Relaxed structures: Al0.9375Ga0.0625As0.875P0.125/In0.25Al0.75As0.75P0.25 on GaAs(001)

Each layer is strained to the substrate's lattice, and an alloy is one quasirandom cell.

A superlattice of the two layers (Al43As39GaIn4P9), relaxed in r2SCAN:
96
Lattice="7.9917 0 0 0 7.9917 0 0 0 34.2144" pbc="T T T"
Al 0.009 4.002 0.591
Al 7.985 7.984 0.603
Al 3.986 4.002 0.656
Al 4.001 7.983 0.684
As 6.009 3.999 2.043
As 1.981 3.999 2.058
As 1.977 7.988 2.06
As 6.014 7.988 2.081
Al 1.99 1.996 3.481
Al 6.001 2.011 3.491
Al 1.986 5.995 3.483
Al 6.005 5.98 3.493
As 0.007 2.01 4.918
As 3.989 2.013 4.914
As 0.007 5.981 4.921
As 3.989 5.979 4.901
Al 0.003 0.001 6.316
Ga 3.994 7.983 6.324
Al 0.044 3.996 6.361
Al 3.952 4.006 6.366
P 1.992 4.006 7.745
As 5.999 4.006 7.741
As 1.99 7.984 7.748
As 6.004 7.983 7.746
Al 1.998 2.044 9.11
Al 5.995 2.002 9.145
Al 1.959 5.951 9.147
Al 6.035 5.99 9.183
As 0.009 2.006 10.55
As 3.987 2.009 10.548
P 0.01 5.985 10.548
As 3.989 5.984 10.547
Al 7.989 4.038 11.943
Al 0.012 7.949 11.925
Al 4.001 3.998 11.981
Al 3.986 7.991 11.956
As 1.99 4.002 13.38
As 6.004 4.003 13.397
As 1.994 7.986 13.378
As 6 7.987 13.358
Al 1.994 1.999 14.8
Al 6.001 1.984 14.805
Al 2.005 5.994 14.807
Al 5.99 6.01 14.813
As 0.007 1.983 16.233
As 3.993 1.996 16.237
As 0.007 6.012 16.221
As 3.993 5.997 16.244
Al 0 4.005 17.617
Al 4.002 3.999 17.673
Al 0.044 7.986 17.678
Al 3.953 7.99 17.676
As 1.969 4.008 19.061
As 6.03 4.009 19.08
P 2.001 7.983 19.058
As 5.993 7.982 19.055
Al 1.955 1.955 20.419
Al 6.047 1.984 20.468
Al 1.957 6.04 20.464
Al 6.045 6.013 20.515
P 0.02 1.886 21.801
As 3.986 2.08 21.788
As 3.985 5.919 21.864
P 0.021 6.111 21.868
Al 0.047 0.037 23.303
In 0.007 3.97 23.266
Al 3.988 3.963 23.329
In 3.961 0.038 23.386
P 1.877 0.101 24.819
As 6.119 0.098 24.822
As 2.081 3.896 24.826
As 5.909 3.896 24.826
Al 1.983 1.95 26.297
Al 5.998 1.986 26.349
In 1.985 6.035 26.299
In 5.995 6.001 26.353
As 0.013 1.997 27.776
As 3.974 1.959 27.773
As 0.016 5.994 27.968
As 3.97 6.017 27.967
Al 0.04 0.042 29.29
Al 3.947 0.038 29.33
Al 3.979 3.947 29.256
Al 0.012 3.951 29.266
P 1.975 0.025 30.696
As 6.009 0.024 30.687
As 1.99 3.967 30.7
As 5.997 3.968 30.675
Al 1.951 1.952 32.103
Al 6.038 1.996 32.129
Al 1.952 6.036 32.054
Al 6.037 5.992 32.08
P 0.005 1.99 33.488
As 3.989 1.986 33.485
P 0.005 5.999 33.454
As 3.989 6.004 33.451
